Relaxed structures from a DFT study of interstitial Rh at the 1/2⟨110⟩ 60° dislocation in Rh (Fm-3m)

They can include metastable forms and reference structures, such as a clean host or a free molecule. Learned potentials proposed many of the starting structures, and made any amorphous part.

The defect in the dipole's cell (Rh631), relaxed in PBEsol with the first 417 atoms held:
631
Lattice="40.6923 0 -0.6684 1.2043 26.2167 0.6924 0 0 8.0214" pbc="T T T"
Rh 39.639 9.877 -0.299
Rh 22.783 5.244 -0.15
Rh 38.204 7.618 -0.202
Rh 35.098 9.699 -0.171
Rh 36.579 11.949 -0.233
Rh 33.828 0.95 -0.06
Rh 35.337 3.162 -0.056
Rh 27.461 5.187 -0.125
Rh 32.133 5.243 -0.098
Rh 36.815 5.379 -0.078
Rh 24.398 7.395 -0.107
Rh 29.011 7.377 -0.102
Rh 19.806 7.525 -0.113
Rh 33.62 7.463 -0.122
Rh 25.966 9.565 -0.075
Rh 30.534 9.587 -0.102
Rh 21.406 9.667 -0.066
Rh 38.6 1.124 0.007
Rh 40.088 3.338 0.003
Rh 2.021 7.829 0.24
Rh 0.868 5.543 0.703
Rh 36.815 22.917 0.705
Rh 38.303 25.131 0.701
Rh 2.701 1.299 0.774
Rh 40.088 20.876 0.786
Rh 41.566 23.092 0.764
Rh 7.524 1.367 0.937
Rh 4.237 3.482 0.891
Rh 40.325 14.306 0.942
Rh 38.699 18.637 0.91
Rh 12.33 1.321 1.006
Rh 9.119 3.534 1.036
Rh 40.47 7.722 1.049
Rh 38.845 12.043 1.031
Rh 37.264 16.377 1.008
Rh 18.78 3.206 1.115
Rh 13.991 3.427 1.091
Rh 5.761 5.64 1.101
Rh 37.373 9.78 1.11
Rh 35.793 14.118 1.095
Rh 25.124 5.201 1.198
Rh 29.797 5.202 1.227
Rh 20.435 5.313 1.179
Rh 34.471 5.305 1.249
Rh 15.682 5.508 1.171
Rh 10.679 5.668 1.161
Rh 22.096 7.448 1.227
Rh 26.704 7.371 1.234
Rh 31.317 7.41 1.23
Rh 35.918 7.533 1.186
Rh 17.535 7.624 1.223
Rh 13.092 7.872 1.235
Rh 32.817 9.634 1.207
Rh 34.31 11.87 1.167
Rh 36.211 1.033 1.312
Rh 32.972 3.09 1.255
Rh 37.709 3.246 1.306
Rh 39.172 5.462 1.281
Rh 8.712 7.89 1.279
Rh 23.683 9.601 1.267
Rh 28.251 9.561 1.252
Rh 19.139 9.757 1.275
Rh 14.644 9.988 1.295
Rh 10.167 10.113 1.344
Rh 16.198 12.118 1.341
Rh 4.257 7.856 1.431
Rh 5.706 10.07 1.444
Rh 7.198 12.293 1.428
Rh 11.697 12.292 1.371
Rh 13.247 14.443 1.402
Rh 8.709 14.504 1.432
Rh 14.805 16.59 1.442
Rh 2.382 25.305 1.436
Rh 2.685 12.212 1.54
Rh 4.172 14.444 1.496
Rh 1.112 16.556 1.548
Rh 5.676 16.668 1.478
Rh 10.244 16.691 1.451
Rh 2.59 18.792 1.498
Rh 7.199 18.879 1.478
Rh 11.812 18.861 1.483
Rh 4.077 21.012 1.474
Rh 13.427 21.012 1.526
Rh 8.749 21.069 1.501
Rh 5.6 23.218 1.488
Rh 7.151 25.407 1.544
Rh 1.209 9.975 1.613
Rh 15.054 23.141 1.586
Rh 10.326 23.24 1.551
Rh 11.919 25.398 1.622
Rh 0.304 1.219 2.051
Rh 1.797 3.434 2.077
Rh 37.731 20.793 2.1
Rh 39.194 23.009 2.075
Rh 40.692 25.222 2.07
Rh 5.11 1.342 2.204
Rh 40.986 18.722 2.196
Rh 9.931 1.367 2.315
Rh 6.673 3.512 2.323
Rh 3.327 5.594 2.303
Rh 41.111 12.137 2.288
Rh 39.531 16.474 2.272
Rh 14.732 1.227 2.363
Rh 16.392 3.313 2.441
Rh 11.568 3.517 2.406
Rh 39.639 9.877 2.374
Rh 36.579 11.949 2.441
Rh 38.059 14.212 2.351
Rh 22.783 5.244 2.524
Rh 27.461 5.187 2.549
Rh 18.073 5.403 2.511
Rh 13.223 5.612 2.504
Rh 8.193 5.663 2.482
Rh 38.204 7.618 2.472
Rh 35.098 9.699 2.502
Rh 33.828 0.95 2.613
Rh 35.337 3.162 2.617
Rh 32.133 5.243 2.576
Rh 36.815 5.379 2.596
Rh 24.398 7.395 2.567
Rh 29.011 7.377 2.572
Rh 19.806 7.525 2.561
Rh 33.62 7.463 2.552
Rh 15.296 7.746 2.563
Rh 10.905 7.923 2.589
Rh 25.966 9.565 2.599
Rh 30.534 9.587 2.572
Rh 21.406 9.667 2.608
Rh 16.886 9.868 2.619
Rh 38.6 1.124 2.681
Rh 40.088 3.338 2.677
Rh 6.492 7.859 2.666
Rh 7.936 10.096 2.723
Rh 12.404 10.082 2.652
Rh 18.446 12.002 2.666
Rh 13.949 12.223 2.691
Rh 9.446 12.31 2.731
Rh 15.511 14.36 2.73
Rh 4.946 12.263 2.812
Rh 6.442 14.485 2.795
Rh 10.978 14.492 2.751
Rh 3.393 16.621 2.843
Rh 7.96 16.694 2.798
Rh 12.528 16.655 2.783
Rh 4.893 18.845 2.82
Rh 14.114 18.809 2.823
Rh 9.506 18.885 2.816
Rh 1.739 20.95 2.801
Rh 6.413 21.054 2.822
Rh 3.238 23.165 2.794
Rh 4.764 25.371 2.82
Rh 2.021 7.829 2.913
Rh 3.464 10.04 2.855
Rh 1.901 14.385 2.884
Rh 11.086 21.055 2.852
Rh 7.963 23.243 2.859
Rh 12.687 23.206 2.908
Rh 9.538 25.418 2.928
Rh 14.3 25.339 2.979
Rh 2.701 1.299 3.447
Rh 0.868 5.543 3.376
Rh 36.815 22.917 3.379
Rh 41.566 23.092 3.438
Rh 38.303 25.131 3.375
Rh 40.088 20.876 3.459
Rh 7.524 1.367 3.611
Rh 4.237 3.482 3.565
Rh 40.325 14.306 3.616
Rh 38.699 18.637 3.584
Rh 12.33 1.321 3.679
Rh 9.119 3.534 3.71
Rh 40.47 7.722 3.722
Rh 38.845 12.043 3.705
Rh 37.264 16.377 3.682
Rh 18.78 3.206 3.788
Rh 13.991 3.427 3.765
Rh 15.682 5.508 3.845
Rh 5.761 5.64 3.775
Rh 10.679 5.668 3.835
Rh 37.373 9.78 3.784
Rh 34.31 11.87 3.84
Rh 35.793 14.118 3.769
Rh 32.972 3.09 3.929
Rh 25.124 5.201 3.871
Rh 29.797 5.202 3.901
Rh 20.435 5.313 3.852
Rh 34.471 5.305 3.923
Rh 22.096 7.448 3.901
Rh 26.704 7.371 3.908
Rh 31.317 7.41 3.904
Rh 35.918 7.533 3.86
Rh 17.535 7.624 3.897
Rh 13.092 7.872 3.909
Rh 23.683 9.601 3.941
Rh 28.251 9.561 3.926
Rh 32.817 9.634 3.881
Rh 19.139 9.757 3.949
Rh 36.211 1.033 3.985
Rh 37.709 3.246 3.98
Rh 39.172 5.462 3.955
Rh 8.712 7.89 3.953
Rh 14.644 9.988 3.969
Rh 10.167 10.113 4.018
Rh 16.198 12.118 4.015
Rh 11.697 12.292 4.044
Rh 4.257 7.856 4.105
Rh 5.706 10.07 4.117
Rh 7.198 12.293 4.102
Rh 13.247 14.443 4.076
Rh 8.709 14.504 4.106
Rh 14.805 16.59 4.116
Rh 10.244 16.691 4.125
Rh 4.077 21.012 4.148
Rh 2.382 25.305 4.11
Rh 2.685 12.212 4.213
Rh 4.172 14.444 4.17
Rh 1.112 16.556 4.222
Rh 5.676 16.668 4.152
Rh 2.59 18.792 4.172
Rh 7.199 18.879 4.152
Rh 11.812 18.861 4.156
Rh 13.427 21.012 4.2
Rh 8.749 21.069 4.175
Rh 5.6 23.218 4.161
Rh 10.326 23.24 4.225
Rh 7.151 25.407 4.217
Rh 1.209 9.975 4.286
Rh 15.054 23.141 4.26
Rh 11.919 25.398 4.295
Rh 0.304 1.219 4.725
Rh 39.194 23.009 4.749
Rh 40.692 25.222 4.744
Rh 1.797 3.434 4.751
Rh 37.731 20.793 4.774
Rh 5.11 1.342 4.877
Rh 39.531 16.474 4.946
Rh 40.986 18.722 4.87
Rh 14.732 1.227 5.036
Rh 9.931 1.367 4.989
Rh 6.672 3.512 4.996
Rh 3.327 5.594 4.977
Rh 39.639 9.877 5.048
Rh 41.111 12.137 4.962
Rh 38.059 14.212 5.025
Rh 16.392 3.313 5.115
Rh 11.568 3.517 5.079
Rh 38.204 7.618 5.146
Rh 36.579 11.949 5.114
Rh 22.783 5.244 5.198
Rh 27.461 5.187 5.223
Rh 32.133 5.243 5.25
Rh 18.073 5.403 5.184
Rh 13.223 5.612 5.177
Rh 8.193 5.663 5.156
Rh 24.398 7.395 5.241
Rh 29.011 7.377 5.246
Rh 19.806 7.525 5.234
Rh 33.62 7.463 5.226
Rh 15.296 7.746 5.237
Rh 30.534 9.587 5.246
Rh 35.098 9.699 5.176
Rh 33.828 0.95 5.287
Rh 35.337 3.162 5.291
Rh 40.088 3.338 5.35
Rh 36.815 5.379 5.27
Rh 6.492 7.859 5.34
Rh 10.905 7.923 5.263
Rh 25.966 9.565 5.272
Rh 21.406 9.667 5.282
Rh 16.886 9.868 5.293
Rh 12.404 10.082 5.325
Rh 18.446 12.002 5.34
Rh 38.6 1.124 5.354
Rh 7.936 10.096 5.397
Rh 13.949 12.223 5.365
Rh 9.446 12.31 5.404
Rh 15.511 14.36 5.403
Rh 10.978 14.492 5.425
Rh 3.464 10.04 5.529
Rh 4.946 12.263 5.486
Rh 6.442 14.485 5.469
Rh 3.393 16.621 5.517
Rh 7.96 16.694 5.472
Rh 12.528 16.655 5.456
Rh 4.893 18.845 5.494
Rh 14.114 18.809 5.497
Rh 9.506 18.885 5.49
Rh 1.739 20.95 5.475
Rh 6.413 21.054 5.496
Rh 11.086 21.055 5.526
Rh 3.238 23.165 5.468
Rh 7.963 23.243 5.533
Rh 4.764 25.371 5.494
Rh 2.021 7.829 5.587
Rh 1.901 14.385 5.557
Rh 12.687 23.206 5.582
Rh 9.538 25.418 5.602
Rh 14.3 25.339 5.653
Rh 0.868 5.543 6.05
Rh 38.303 25.131 6.049
Rh 2.701 1.299 6.121
Rh 40.088 20.876 6.133
Rh 36.815 22.917 6.052
Rh 41.566 23.092 6.112
Rh 4.237 3.482 6.239
Rh 7.524 1.367 6.284
Rh 40.325 14.306 6.29
Rh 38.699 18.637 6.258
Rh 12.33 1.321 6.353
Rh 13.991 3.427 6.438
Rh 9.119 3.534 6.383
Rh 5.761 5.64 6.449
Rh 40.47 7.722 6.396
Rh 38.845 12.043 6.378
Rh 35.793 14.118 6.442
Rh 37.264 16.377 6.356
Rh 18.78 3.206 6.462
Rh 25.124 5.201 6.545
Rh 20.435 5.313 6.526
Rh 15.682 5.508 6.518
Rh 10.679 5.668 6.509
Rh 35.918 7.533 6.533
Rh 37.373 9.78 6.457
Rh 34.31 11.87 6.514
Rh 32.972 3.09 6.603
Rh 29.797 5.202 6.575
Rh 34.471 5.305 6.596
Rh 39.172 5.462 6.629
Rh 22.096 7.448 6.574
Rh 26.704 7.371 6.581
Rh 31.317 7.41 6.577
Rh 17.535 7.624 6.571
Rh 8.712 7.89 6.627
Rh 13.092 7.872 6.583
Rh 23.683 9.601 6.614
Rh 28.251 9.561 6.599
Rh 32.817 9.634 6.554
Rh 19.139 9.757 6.622
Rh 14.644 9.988 6.643
Rh 36.211 1.033 6.659
Rh 37.709 3.246 6.654
Rh 10.167 10.113 6.691
Rh 16.198 12.118 6.689
Rh 11.697 12.292 6.718
Rh 4.257 7.856 6.778
Rh 5.706 10.071 6.791
Rh 7.198 12.293 6.775
Rh 4.172 14.444 6.843
Rh 13.247 14.443 6.75
Rh 8.709 14.504 6.78
Rh 14.805 16.59 6.79
Rh 5.676 16.668 6.826
Rh 10.244 16.691 6.799
Rh 2.59 18.792 6.846
Rh 7.199 18.879 6.826
Rh 11.812 18.861 6.83
Rh 4.077 21.012 6.821
Rh 8.749 21.069 6.848
Rh 5.6 23.218 6.835
Rh 2.382 25.305 6.784
Rh 2.685 12.212 6.887
Rh 1.112 16.556 6.895
Rh 13.427 21.012 6.874
Rh 15.054 23.141 6.934
Rh 10.326 23.24 6.898
Rh 7.151 25.407 6.891
Rh 1.209 9.975 6.96
Rh 11.919 25.398 6.969
Rh 0.304 1.219 7.398
Rh 1.797 3.434 7.424
Rh 37.731 20.793 7.447
Rh 39.194 23.009 7.422
Rh 40.692 25.222 7.417
Rh 40.986 18.722 7.544
Rh 5.11 1.342 7.551
Rh 41.111 12.137 7.635
Rh 39.531 16.474 7.62
Rh 14.732 1.227 7.71
Rh 9.931 1.367 7.662
Rh 6.672 3.512 7.67
Rh 3.327 5.594 7.651
Rh 38.059 14.212 7.698
Rh 16.392 3.313 7.788
Rh 11.568 3.517 7.753
Rh 8.193 5.663 7.829
Rh 18.073 5.403 7.858
Rh 13.223 5.612 7.851
Rh 15.296 7.746 7.911
Rh 10.905 7.924 7.936
Rh 6.492 7.859 8.014
Rh 16.886 9.868 7.967
Rh 12.404 10.082 7.999
Rh 18.446 12.002 8.014
Rh 13.949 12.223 8.038
Rh 7.936 10.096 8.07
Rh 9.446 12.31 8.078
Rh 15.511 14.36 8.078
Rh 6.442 14.485 8.143
Rh 10.978 14.492 8.1
Rh 7.96 16.694 8.146
Rh 12.528 16.655 8.131
Rh 1.739 20.95 8.149
Rh 3.238 23.165 8.142
Rh 3.464 10.04 8.202
Rh 4.946 12.263 8.16
Rh 1.901 14.385 8.232
Rh 3.393 16.621 8.191
Rh 4.893 18.845 8.168
Rh 14.114 18.809 8.171
Rh 9.506 18.885 8.164
Rh 6.413 21.054 8.171
Rh 11.086 21.055 8.2
Rh 7.963 23.243 8.207
Rh 4.764 25.371 8.168
Rh 12.687 23.206 8.256
Rh 14.3 25.339 8.327
Rh 9.538 25.418 8.276
Rh 19.518 1.018 -0.272
Rh 24.299 0.839 -0.207
Rh 25.889 3.005 -0.151
Rh 21.161 3.113 -0.198
Rh 29.072 0.847 -0.119
Rh 30.611 3.043 -0.097
Rh 27.502 11.737 -0.066
Rh 32.041 11.802 -0.129
Rh 29.013 13.94 -0.073
Rh 22.96 11.812 -0.032
Rh 24.506 13.955 -0.007
Rh 27.51 18.366 0.067
Rh 22.183 22.849 0.29
Rh 30.755 20.57 0.407
Rh 27.234 22.739 0.396
Rh 23.879 24.916 0.408
Rh 28.751 24.877 0.534
Rh 32.095 22.786 0.615
Rh 33.55 24.979 0.641
Rh 35.395 20.711 0.728
Rh 17.125 1.126 1.044
Rh 21.915 0.908 1.095
Rh 34.184 18.433 1.071
Rh 26.677 0.816 1.172
Rh 23.529 3.039 1.16
Rh 28.248 3.006 1.215
Rh 29.77 11.761 1.244
Rh 31.27 13.972 1.213
Rh 32.752 16.195 1.153
Rh 31.461 0.902 1.257
Rh 25.229 11.757 1.29
Rh 20.698 11.894 1.317
Rh 26.762 13.923 1.3
Rh 22.25 14.031 1.35
Rh 28.269 16.125 1.29
Rh 29.777 18.262 1.269
Rh 17.76 14.252 1.381
Rh 23.791 16.16 1.381
Rh 19.322 16.387 1.421
Rh 25.303 18.297 1.4
Rh 20.91 18.519 1.474
Rh 16.389 18.726 1.486
Rh 22.69 20.636 1.533
Rh 18.042 20.857 1.542
Rh 26.35 20.655 1.55
Rh 19.776 22.967 1.611
Rh 28.655 20.487 1.674
Rh 24.608 22.698 1.698
Rh 21.463 25.042 1.7
Rh 16.677 25.257 1.66
Rh 26.287 24.845 1.797
Rh 29.694 22.776 1.876
Rh 31.17 24.934 1.929
Rh 33.047 20.658 1.954
Rh 34.47 22.852 2.016
Rh 35.935 25.051 2.009
Rh 36.427 18.535 2.309
Rh 19.519 1.018 2.399
Rh 35.004 16.281 2.412
Rh 24.295 0.838 2.467
Rh 25.889 3.003 2.523
Rh 21.16 3.114 2.475
Rh 32.041 11.803 2.546
Rh 33.531 14.035 2.491
Rh 31.956 18.367 2.525
Rh 29.064 0.839 2.557
Rh 30.609 3.041 2.577
Rh 27.502 11.738 2.607
Rh 22.96 11.813 2.643
Rh 29.012 13.941 2.601
Rh 30.507 16.14 2.57
Rh 24.507 13.957 2.664
Rh 20.006 14.138 2.704
Rh 26.042 16.113 2.671
Rh 21.56 16.272 2.742
Rh 27.521 18.394 2.706
Rh 17.069 16.493 2.77
Rh 23.121 18.408 2.811
Rh 18.652 18.627 2.816
Rh 20.324 20.751 2.872
Rh 15.726 20.943 2.872
Rh 17.404 23.064 2.936
Rh 22.184 22.848 2.966
Rh 19.066 25.156 3.012
Rh 27.157 22.696 3.123
Rh 23.88 24.914 3.09
Rh 30.721 20.639 3.162
Rh 28.725 24.865 3.198
Rh 24.744 20.495 3.266
Rh 32.103 22.804 3.297
Rh 33.552 24.984 3.315
Rh 35.389 20.711 3.405
Rh 17.125 1.126 3.718
Rh 34.179 18.434 3.744
Rh 26.679 0.813 3.846
Rh 21.912 0.911 3.767
Rh 23.528 3.04 3.833
Rh 32.751 16.199 3.826
Rh 31.458 0.899 3.931
Rh 28.248 3.007 3.888
Rh 29.77 11.763 3.919
Rh 31.268 13.973 3.889
Rh 25.229 11.755 3.964
Rh 20.698 11.895 3.991
Rh 26.766 13.918 3.967
Rh 22.255 14.037 4.022
Rh 28.266 16.146 3.96
Rh 29.737 18.352 3.969
Rh 17.76 14.249 4.055
Rh 23.802 16.159 4.054
Rh 19.318 16.387 4.095
Rh 25.354 18.245 4.085
Rh 20.888 18.517 4.152
Rh 16.385 18.723 4.158
Rh 18.018 20.855 4.207
Rh 22.502 20.627 4.263
Rh 28.236 20.585 4.303
Rh 19.774 22.965 4.281
Rh 16.679 25.256 4.334
Rh 24.658 22.745 4.434
Rh 21.457 25.043 4.371
Rh 29.659 22.746 4.528
Rh 26.294 24.856 4.47
Rh 33.028 20.66 4.638
Rh 31.154 24.924 4.605
Rh 34.466 22.849 4.693
Rh 35.933 25.05 4.684
Rh 36.431 18.533 4.979
Rh 24.301 0.832 5.142
Rh 19.519 1.018 5.074
Rh 21.161 3.112 5.148
Rh 35.004 16.28 5.083
Rh 29.078 0.849 5.231
Rh 25.888 3.005 5.196
Rh 32.042 11.799 5.217
Rh 33.531 14.031 5.162
Rh 30.501 16.154 5.235
Rh 31.954 18.36 5.197
Rh 30.611 3.042 5.25
Rh 27.501 11.74 5.281
Rh 22.96 11.813 5.316
Rh 29.008 13.949 5.275
Rh 24.511 13.953 5.338
Rh 26.051 16.086 5.349
Rh 20.009 14.145 5.377
Rh 21.561 16.27 5.414
Rh 17.067 16.492 5.444
Rh 27.533 18.356 5.396
Rh 23.128 18.402 5.456
Rh 18.642 18.627 5.493
Rh 25.862 20.528 5.542
Rh 15.73 20.942 5.547
Rh 20.264 20.745 5.561
Rh 22.172 22.854 5.644
Rh 17.402 23.062 5.61
Rh 19.063 25.155 5.687
Rh 30.598 20.611 5.779
Rh 27.221 22.704 5.781
Rh 23.854 24.933 5.758
Rh 28.75 24.885 5.876
Rh 32.069 22.778 5.965
Rh 33.541 24.974 5.989
Rh 35.414 20.707 6.074
Rh 21.909 0.914 6.448
Rh 17.125 1.126 6.391
Rh 34.188 18.429 6.41
Rh 26.687 0.822 6.52
Rh 23.528 3.04 6.507
Rh 32.753 16.19 6.492
Rh 31.458 0.896 6.605
Rh 28.25 3.01 6.563
Rh 25.23 11.756 6.639
Rh 29.769 11.762 6.59
Rh 31.271 13.966 6.554
Rh 28.268 16.138 6.642
Rh 20.698 11.894 6.663
Rh 26.764 13.918 6.654
Rh 22.254 14.033 6.698
Rh 17.759 14.248 6.727
Rh 23.799 16.155 6.721
Rh 25.336 18.248 6.72
Rh 29.734 18.343 6.661
Rh 19.318 16.386 6.769
Rh 20.889 18.514 6.817
Rh 16.386 18.723 6.835
Rh 22.509 20.621 6.861
Rh 18.015 20.856 6.901
Rh 28.171 20.576 6.994
Rh 24.704 22.784 7.048
Rh 19.769 22.966 6.961
Rh 21.457 25.044 7.049
Rh 16.679 25.256 7.008
Rh 26.318 24.865 7.146
Rh 29.656 22.719 7.216
Rh 33.064 20.645 7.288
Rh 31.153 24.915 7.277
Rh 34.468 22.848 7.361
Rh 35.931 25.05 7.355
Rh 36.429 18.535 7.655
Rh 33.531 14.033 7.837
Rh 35.003 16.281 7.759
Rh 24.759 20.401 7.838
Rh 30.511 16.132 7.899
Rh 31.979 18.331 7.851
Rh 20.003 14.134 8.05
Rh 26.04 16.114 8.027
Rh 21.557 16.263 8.087
Rh 17.069 16.493 8.118
Rh 23.111 18.384 8.117
Rh 18.652 18.628 8.169
Rh 20.323 20.755 8.24
Rh 15.725 20.943 8.223
Rh 17.402 23.064 8.285
Rh 19.065 25.156 8.361
